Relaxed structures: amorphous Sb31As13Se56

A learned potential made each cell by melting and quenching, and DFT then relaxed it at 0 K.

A cell of the glass, with its volume free (13 As, 31 Sb and 56 Se atoms), relaxed in r2SCAN+rVV10:
100
Lattice="14.3823 0 0 0 14.3823 0 0 0 14.3823" pbc="T T T"
Se 6.131 10.276 0.003
Se 10.229 10.511 0.024
Sb 2.683 10.772 0.132
Sb 8.626 4.714 0.171
Se 11.482 7.527 0.201
Sb 2.245 14.202 0.166
Sb 3.705 3.347 0.259
Se 2.905 8.166 0.331
As 11.384 5.218 0.843
Sb 0.364 7.978 0.776
Se 7.982 13.642 0.936
Se 11.634 13.897 0.938
Sb 13.749 1.908 1.069
As 5.807 7.203 1.072
Se 8.171 7.266 1.357
Se 6.328 2.16 1.784
Se 1.968 1.939 1.891
Sb 13.287 11.368 1.876
Se 0.708 5.744 2.12
Se 4.585 13.144 2.134
Se 10.076 2.293 2.261
Se 0.508 13.283 2.447
As 8.02 3.645 2.609
As 9.836 14.226 2.583
Se 5.113 5.517 2.703
Sb 6.806 12.053 2.867
Se 0.354 9.382 3.072
Sb 2.473 11.291 3.054
Sb 12.673 6.023 3.173
Se 10.014 11.251 3.642
Sb 10.01 8.47 3.85
Sb 5.301 1.174 4.022
Se 13.217 3.656 4.012
Se 4.381 9.369 3.982
Sb 3.236 6.559 4.198
Se 12.093 0.557 4.455
Se 7.395 14.037 4.521
Se 2.801 3.886 4.718
Se 10.243 5.865 5.052
Se 7.751 8.694 5.113
Sb 11.052 2.898 5.291
Se 13.318 11.849 5.339
Sb 7.616 6.097 5.44
Se 1.198 0.315 5.597
Se 6.429 2.944 5.694
Se 11.702 8.993 5.803
As 11.031 11.323 5.839
Se 4.064 12.512 6.093
Se 14.157 6.354 6.321
As 13.342 14.076 6.287
Se 4.656 6.567 6.457
Sb 3.984 9.924 6.508
Se 1.4 9.782 6.668
Sb 4.274 3.947 6.829
Sb 0.269 3.802 6.883
As 2.203 13.396 7.395
Se 12.224 3.064 7.645
Se 8.692 2.43 8.082
Se 8.007 6.171 8.128
Sb 0.951 7.688 8.21
Se 8.229 12.967 8.151
Se 3.627 0.712 8.311
Sb 10.582 14.058 8.29
As 7.011 0.661 8.373
Sb 10.956 7.549 8.419
Sb 7.207 8.638 8.405
Se 9.533 9.658 9.006
Se 13.16 8.918 9.141
Se 11.919 11.957 9.058
Se 1.161 4.297 9.327
Se 14.303 0.728 9.451
As 9.857 2.781 10.147
Se 4.826 4.671 10.332
Sb 13.189 5.07 10.318
Se 1.042 11.587 10.439
Sb 2.248 1.221 10.497
Se 10.567 0.551 10.732
Se 6.692 0.781 10.779
Se 6.09 8.35 10.795
Se 4.465 11.981 10.808
Sb 13.363 13.144 10.888
Se 10.53 6.666 11.015
Sb 6.929 5.881 11.231
As 7.792 2.8 11.494
Se 8.004 11.57 11.516
As 2.501 13.067 11.616
Se 14.331 6.748 11.969
Sb 12.231 8.299 12.036
Se 12.509 3.281 12.143
Sb 3.506 6.169 12.068
Se 1.957 4.27 12.927
Sb 5.971 12.471 12.892
Sb 8.227 9.381 13.042
Se 0.24 0.855 13.217
Se 4.271 1.17 13.35
Se 8.786 2.105 13.511
Sb 9.887 12.908 13.531
As 5.673 5.477 13.609
Se 0.108 10.882 13.912
As 13.446 4.317 14.081

A cell of the glass, with its volume free (13 As, 31 Sb and 56 Se atoms), relaxed in r2SCAN+rVV10:
100
Lattice="14.3288 0 0 0 14.3288 0 0 0 14.3288" pbc="T T T"
Se 6.893 12.815 0.035
Se 6.88 5.53 0.5
Sb 6.994 10.245 0.525
Se 7.374 1.765 0.729
Sb 4.977 3.009 0.845
Se 0.507 9.386 0.927
Se 12.69 3.999 1.011
Se 3.997 7.572 1.008
Sb 13.959 12.699 1.056
Sb 8.836 4.103 1.216
Se 14.095 0.94 1.392
Sb 12.58 6.59 1.419
Se 10.509 14.153 1.424
Se 9.388 10.597 1.53
Se 3.837 0.69 1.599
Sb 2.786 10.644 1.732
Se 2.248 4.145 1.817
Se 10.013 6.887 1.877
Sb 2.028 6.824 2.591
Sb 8.702 12.89 2.822
Se 5.718 11.261 2.898
Se 1.305 12.311 3.061
Se 5.58 3.529 3.314
Sb 12.102 3.132 3.397
Se 6.523 7.538 3.51
As 11.875 9.966 3.654
As 3.2 3.637 3.943
Se 2.726 9.26 4.027
Se 12.564 12.247 4.213
Se 8.377 1.136 4.309
As 10.311 6.76 4.282
Se 12.411 5.548 4.426
Sb 5.957 0.264 4.737
Se 0.026 2.892 4.748
Sb 5.326 9.502 4.715
Se 3.088 5.923 4.807
Se 13.43 8.709 4.967
As 9.001 4.821 5.073
As 0.034 0.529 5.278
As 2.548 0.626 5.309
Se 10.028 9.943 5.255
Sb 10.219 12.555 5.325
Sb 6.481 5.91 5.542
Se 3.003 12.698 6.044
Se 5.349 2.084 6.479
As 6.876 12.756 6.541
Sb 8.556 2.217 6.716
Se 11.089 1.694 6.795
Se 9.985 5.519 7.167
Se 7.008 7.8 7.241
Sb 12.156 3.984 7.437
Sb 12.431 9.231 7.368
Sb 1.448 7.864 7.539
Se 0.025 0.675 7.707
As 2.377 1.191 7.733
Se 2.351 3.623 7.796
Se 0.421 10.502 7.897
Se 8.098 14.14 7.955
Se 13.451 6.933 8.196
Se 4.341 10.199 8.227
Sb 4.583 12.805 8.217
Se 11.908 12.562 8.343
Se 8.847 10.224 8.519
Sb 7.62 5.884 9.075
Sb 5.702 1.484 9.177
As 4.328 3.943 9.169
Se 7.896 2.804 9.633
Se 2.697 7.271 9.624
As 13.637 11.767 9.818
Se 11.788 3.936 10.098
Sb 10.164 11.637 10.149
Se 9.751 6.861 10.179
Sb 2.745 10.209 10.327
Se 2.856 12.933 10.327
As 12.373 1.622 10.376
Sb 6.85 9.672 10.353
Se 6.667 12.33 10.463
Sb 0.879 4.27 10.647
Se 12.227 10.023 10.715
Se 0.364 1.758 11.146
Se 3.375 3.939 11.352
Se 6.334 6.344 11.359
Se 9.292 0.587 11.942
Sb 13.757 7.394 11.883
Se 5.246 1.078 11.999
Se 4.505 9.722 12.256
Se 8.511 9.691 12.406
Sb 4.916 12.844 12.357
Sb 7.639 2.652 12.506
Sb 8.602 6.753 12.592
Se 12.312 13.344 12.568
As 11.549 1.302 12.709
Sb 3.056 7.357 12.903
As 1.09 9.254 12.942
Se 9.893 4.127 13.114
Se 0.701 5.42 13.113
Se 11.73 7.561 13.449
Se 1.597 12.83 13.584
Sb 9.75 12.747 13.694
Sb 1.919 1.034 14.236

A cell of the glass, with its volume free (13 As, 31 Sb and 56 Se atoms), relaxed in r2SCAN+rVV10:
100
Lattice="14.4469 0 0 0 14.4469 0 0 0 14.4469" pbc="T T T"
Sb 4.469 0.773 0.378
Se 9.173 2.041 0.396
Sb 1.469 6.712 0.401
Sb 10.19 4.471 0.486
Sb 4.798 4.675 0.556
Se 13.385 5.726 0.819
As 9.06 11.547 0.939
Se 12.707 9.972 1.02
Se 10.819 13.24 1.173
Se 6.963 9.478 1.323
Se 12.993 1.508 1.367
Se 2.162 0.497 1.526
Se 2.37 4.523 1.505
As 4.527 8.908 1.515
Se 8.129 5.689 1.625
Se 5.48 2.556 1.986
Se 5.139 13.11 1.976
As 12.712 12.079 2.165
Sb 7.66 13.591 2.16
Se 1.566 8.111 2.64
Sb 10.684 9.263 2.562
Se 5.209 6.927 2.756
Sb 13.432 3.549 2.912
Se 10.876 3.73 3.001
Se 11.911 7.222 3.74
Sb 2.988 6.492 4.111
Se 11.658 11.151 4.15
Se 8.046 12.023 4.301
Se 0.837 13.081 4.34
Sb 8.936 6.006 4.424
Se 4.374 10.537 4.398
Se 8.023 8.497 4.738
Se 8.743 1.831 4.79
Se 2.236 2.628 4.95
Se 13.013 2.029 5.141
Se 6.505 5.173 5.06
Se 0.085 5.611 5.306
Sb 2.582 0.15 5.684
Sb 5.756 12.267 5.739
As 0.656 9.37 5.928
Sb 9.667 13.587 5.871
As 11.73 8.123 5.955
Sb 4.294 8.437 5.956
Sb 6.683 2.847 6.166
Sb 13.623 13.157 6.27
Sb 10.414 3.102 6.425
Sb 0.333 3.279 6.634
As 13.919 7.353 6.905
Se 10.249 6.426 6.961
Sb 8.487 8.563 7.305
Se 13.617 10.695 7.262
Se 10.199 11.472 7.339
Se 2.432 9.288 7.541
Se 7.842 14.252 7.591
Se 0.961 0.079 7.719
Se 4.323 4.599 7.685
Se 6.376 10.677 7.706
Se 8.27 3.614 8.04
Se 11.412 1.448 8.205
Se 4.435 1.189 8.309
As 4.78 6.704 8.9
Se 7.162 6.912 8.907
Sb 8.339 12.135 9.016
As 3.227 3.072 9.278
As 13.11 4.539 9.351
Se 12.083 6.674 9.743
Sb 3.577 13.549 9.761
Sb 10.669 3.227 10.057
Se 10.904 9.781 10.158
As 14 8.111 10.251
Se 0.55 11.592 10.321
Se 1.331 6.506 10.362
Se 11.203 13.237 10.523
Se 4.127 10.151 10.793
Sb 14.326 14.025 10.859
Se 8.696 1.208 11.04
As 4.978 3.49 11.045
Se 4.692 5.881 11.166
Se 2.272 0.662 11.345
As 0.234 4.57 11.266
Sb 9.451 7.994 11.306
Se 5.713 13.588 11.278
Se 12.257 2.299 11.895
Se 7.648 9.853 11.983
Sb 1.899 10.212 12.148
Sb 11.374 11.261 12.228
Se 8.692 4.849 12.347
Sb 10.615 0.396 12.638
Se 13.502 8.154 12.605
Sb 12.655 5.694 12.743
Sb 5.114 11.503 12.788
Sb 7.514 2.673 12.902
As 8.774 11.804 12.888
Se 3.559 3.285 12.988
Se 13.827 13.653 13.4
Se 2.734 12.027 13.766
Se 4.058 7.908 13.876
Se 10.12 8.009 13.857
Sb 0.543 1.433 14.194
Sb 7.526 7.52 14.153

A cell of the glass, with its volume free (13 As, 31 Sb and 56 Se atoms), relaxed in r2SCAN+rVV10:
100
Lattice="14.4577 0 0 0 14.4577 0 0 0 14.4577" pbc="T T T"
Sb 11.876 11 0.34
Se 7.123 2.582 0.49
As 0.45 13.523 0.484
Se 1.51 2.84 0.582
Se 7.227 9.49 0.95
As 9.196 1.494 1.054
Se 7.185 13.185 1.227
Se 11.162 13.338 1.207
As 13.022 0.436 1.394
Sb 4.632 12.854 1.388
Sb 8.128 4.762 1.539
Se 14.124 10.505 1.51
As 5.436 8.208 2
Se 13.541 5.149 2.265
Se 3.649 5.332 2.299
Se 10.187 6.975 2.433
Sb 12.75 7.672 2.421
As 2.441 9.847 2.434
Se 10.064 3.103 2.572
Se 1.589 13.883 2.579
Sb 4.205 2.674 2.822
Se 4.68 10.224 3.284
Se 4.765 14.315 3.635
Se 6.592 7.051 3.741
Sb 0.825 11.608 3.731
Sb 8.706 8.716 3.815
As 7.065 0.874 3.951
Se 11.294 10.394 4.016
Se 1.621 8.257 4.057
Sb 1.724 5.058 4.197
Se 2.303 2.537 4.548
Se 6.192 3.045 4.508
Sb 9.64 12.598 4.878
Se 11.723 14.154 5.085
Se 13.408 3.532 5.445
Se 13.045 7.166 5.383
Sb 11.365 5.222 5.683
Se 6.876 10.525 5.676
Sb 3.571 8.225 5.917
Se 2.807 11.581 5.93
Se 3.484 5.626 6.021
Se 7.718 0.044 6.106
Se 9.26 7.723 6.195
Sb 11.449 9.214 6.287
Sb 5.296 12.857 6.497
Se 0.166 0.497 6.645
As 6.878 5.296 7.218
Se 8.517 3.524 7.282
Se 10.031 11.782 7.299
Se 13.817 11.218 7.425
Se 4.112 0.661 7.47
Sb 12.322 13.444 7.539
Se 1.778 8.248 7.846
Sb 13.384 2.573 7.862
As 1.557 11.963 7.936
Sb 7.276 9.983 8.129
Se 11.368 5.182 8.311
Se 5.153 3.996 8.462
Se 1.4 3.33 8.584
Se 5.603 8.021 8.614
Sb 1.879 0.313 8.654
Sb 13.004 7.144 8.84
Se 5.479 11.81 8.906
Sb 7.164 2.18 9.045
As 7.532 6.642 9.193
As 2.493 9.999 9.313
Se 9.976 1.057 9.425
Se 11.217 8.872 9.612
Sb 8.54 13.347 9.648
Se 13.636 0.397 10.428
Se 0.635 9.42 10.709
Se 10.514 12.029 10.677
Sb 5.816 5.273 10.794
Sb 1.724 6.094 10.922
As 1.35 3.453 11.026
Se 13.586 5.824 10.979
Se 7.469 3.353 11.339
Se 2.111 12.725 11.439
Se 3.621 2.878 11.508
Sb 11.416 14.45 11.495
Se 10.083 5.768 11.67
Sb 4.672 13.556 11.732
Se 7.847 8.864 11.758
Sb 10.481 8.319 12.026
Se 7.585 14.185 12.097
Se 13.086 11.598 12.572
Sb 1.111 10.807 12.918
Se 5.205 11.31 12.905
Sb 1.603 0.896 13.274
As 10.364 2.314 13.381
Sb 7.699 11.923 13.436
Se 2.003 6.351 13.536
As 8.062 7.746 13.896
Se 4.169 0.445 14.025
Se 12.7 1.972 13.96
Se 6.372 6.094 13.952
Sb 3.495 4.295 14.138
Sb 10.456 4.881 14.107
Sb 13.465 5.234 14.156
Se 13.117 7.797 14.16

A cell of the glass, with its volume free (13 As, 31 Sb and 56 Se atoms), relaxed in r2SCAN+rVV10:
100
Lattice="14.472 0 0 0 14.472 0 0 0 14.472" pbc="T T T"
Sb 4.642 4.079 0.322
Se 2.208 2.996 0.384
Se 10.36 9.421 0.412
As 9.645 12.785 0.363
As 9.408 7.236 0.777
Sb 11.466 5.608 1.339
Se 13.874 6.872 1.292
Sb 4.415 9.835 1.405
Sb 0.947 12.469 1.366
Se 7.535 13.014 1.53
Se 5.824 2.178 1.767
Se 11.354 2.088 2.028
Se 8.468 4.512 2.133
Sb 11.691 13.694 2.064
Se 13.205 11.309 2.158
Se 4.374 5.687 2.37
Se 2.017 9.454 2.382
Sb 3.541 0.969 2.59
Sb 13.701 2.648 3.028
Se 0.435 0.263 3.177
Se 5.853 8.566 3.159
Sb 8.915 7.208 3.435
Se 11.408 6.416 3.869
Se 9.527 9.81 3.932
Sb 9.839 3.377 3.971
Sb 5.484 4.111 4.082
Se 4.626 13.614 4.118
Sb 1.829 7.568 4.175
Sb 7.058 10.631 4.237
Se 3.204 2.776 4.509
Se 10.705 13.443 4.48
Se 8.152 1.501 4.602
Se 14.083 8.58 5.069
Se 1.721 11.819 5.202
As 12.4 11.811 5.163
Se 13.037 2.436 5.484
Sb 14.333 13.589 5.612
Se 5.115 6.087 5.825
Sb 4.797 0.82 6.141
Se 8.738 5.419 6.151
Se 3.024 8.809 6.17
Se 6.967 9.576 6.621
As 0.929 9.975 6.572
Sb 9.469 10.371 6.887
Sb 13.724 4.498 7.011
Sb 8.297 1.79 7.236
Se 1.903 4.376 7.19
Se 2.434 0.314 7.264
As 10.16 3.864 7.357
As 6.604 5.05 7.351
Se 10.743 8.201 7.549
Se 12.639 11.956 7.629
Se 6.11 13.378 7.675
Se 9.614 14.067 7.776
Sb 12.157 0.165 8.066
Sb 4.156 11.769 8.365
Se 4.842 2.779 8.594
Sb 2.283 2.393 8.877
Se 13.272 2.939 8.951
Se 0.475 6.793 8.976
Se 6.412 6.765 9.036
Sb 3.121 6.867 8.963
Se 9.527 4.85 9.437
Se 9.36 10.782 9.579
As 11.095 9.126 9.768
Se 5.713 10.355 9.873
As 0.258 8.918 10.049
Sb 5.734 0.53 10.18
Se 2.583 9.149 10.357
Se 8.169 1.644 10.512
Se 3.206 13.078 10.466
Se 12.151 0.174 10.683
Sb 6.01 4.762 10.785
As 10.756 3.407 10.977
As 12.445 5.2 10.978
Sb 9.602 13.943 11.039
Se 3.47 5.405 11.147
As 9.49 7.735 11.154
Sb 4.652 11.457 12.013
Se 6.798 12.963 11.981
Se 13.639 7.987 12.125
Sb 14.406 12.655 12.13
Se 5.047 2.188 12.326
As 5.433 7.898 12.502
As 10.97 6.399 12.648
Sb 9.131 10.017 12.569
Se 12.13 11.521 12.638
Se 13.734 4.164 12.751
Se 9.673 4.337 12.915
Sb 2.746 1.15 13.043
Se 6.842 6.035 12.96
Sb 0.621 6.229 13.538
Se 9.734 0.405 13.584
Se 1.237 10.876 13.575
Se 6.775 9.585 13.67
Sb 6.578 0.177 14.105
Se 14.438 14.303 14.198
Se 3.757 7.9 14.263
Sb 13.164 9.732 14.297
Se 4.014 13.71 14.411

A cell of the glass, with its volume free (13 As, 31 Sb and 56 Se atoms), relaxed in r2SCAN+rVV10:
100
Lattice="14.4775 0 0 0 14.4775 0 0 0 14.4775" pbc="T T T"
Sb 8.19 12.134 0.142
Se 4.382 12.522 0.137
Sb 14.268 3.033 0.397
Sb 11.17 6.074 0.399
Sb 1.896 13.51 0.544
Se 6.091 1.108 0.626
As 6.595 7.117 0.741
Se 13.625 0.554 0.982
Se 11.683 3.495 1.082
Se 5.175 8.991 1.162
Sb 4.357 4.19 1.634
As 7.898 14.364 1.636
Se 13.146 8.035 1.713
Se 2.221 5.65 1.858
Se 9.71 6.39 2.546
Sb 0.491 9.871 2.462
Se 13.409 11.982 2.594
Se 6.082 5.794 2.763
Se 9.96 10.153 3.042
Se 3.438 10.889 3.009
Se 2.296 14.31 3.019
Se 6.606 13.031 3.177
Sb 14.294 0.479 3.515
Sb 4.299 8.415 3.542
Sb 12.649 4.503 3.552
Sb 11.38 8.078 3.637
Se 0.389 3.088 3.681
Se 4.631 2.628 3.93
Se 10.353 13.784 3.941
Sb 7.278 2.743 4.083
Sb 11.616 11.55 4.513
As 6.383 9.667 4.744
Se 11.019 3.019 4.881
Se 0.664 9.137 4.926
As 8.247 13.123 4.961
As 3.584 11.851 5.199
Se 7.16 7.542 5.534
Se 3.297 5.636 5.63
As 7.177 0.667 5.842
As 1.185 11.331 5.841
Se 13.131 6.078 6.056
Se 7.168 4.248 6.207
Se 2.214 0.047 6.507
As 9.31 7.973 6.546
Se 4.721 10.138 6.464
Sb 4.659 3.663 6.667
Se 9.307 10.387 6.763
Sb 11.099 4.661 6.98
As 14.445 0.662 7.079
Sb 0.399 4.413 7.167
Se 8.93 1.478 7.308
Se 13.173 13.148 7.41
Sb 3.482 6.993 7.894
Se 1.739 10.458 7.977
Sb 9.613 13.6 8.199
Se 12.356 9.243 8.267
Se 12.771 3.3 8.436
As 3.395 13.679 8.432
Se 1.071 6.349 8.8
Se 7.114 13.207 8.78
Se 6.605 8.856 8.904
Se 4.97 5.163 8.964
As 8.835 7.815 9.036
As 10.197 9.985 9.004
Se 4.274 1.251 9.352
Se 2.338 2.692 9.436
Sb 14.361 11.724 9.424
Sb 0.301 1.072 9.688
Se 8.992 3.939 9.792
Se 11.354 6.429 9.871
Se 10.75 0.34 10.286
As 1.756 13.473 10.254
Sb 13.289 8.074 10.535
Sb 7.172 11.189 10.556
Se 4.615 11.621 10.662
Sb 8.158 1.64 10.832
Sb 6.113 7.222 11.021
Se 3.613 7.878 11.013
Sb 0.316 4.432 11.419
Sb 10.778 4.454 11.552
Se 1.126 10.027 11.653
Sb 10.796 12.509 11.77
Se 6.015 2.936 11.992
Se 13.328 13.068 12.149
Se 11.784 9.417 12.246
Se 7.615 13.278 12.385
Se 13.569 2.361 12.506
Se 2.653 4.362 12.539
Sb 4.056 9.981 12.631
Se 6.695 9.233 12.754
Sb 4.841 0.009 12.914
Se 9.478 1.942 13.081
Se 14.089 6.242 13.148
Se 9.163 5.823 13.174
Sb 13.801 10.753 13.333
Se 5.229 5.832 13.716
Se 2.589 1.192 13.817
Sb 2.4 6.576 13.845
Sb 7.463 3.315 14.06
Se 10.717 12.741 14.335
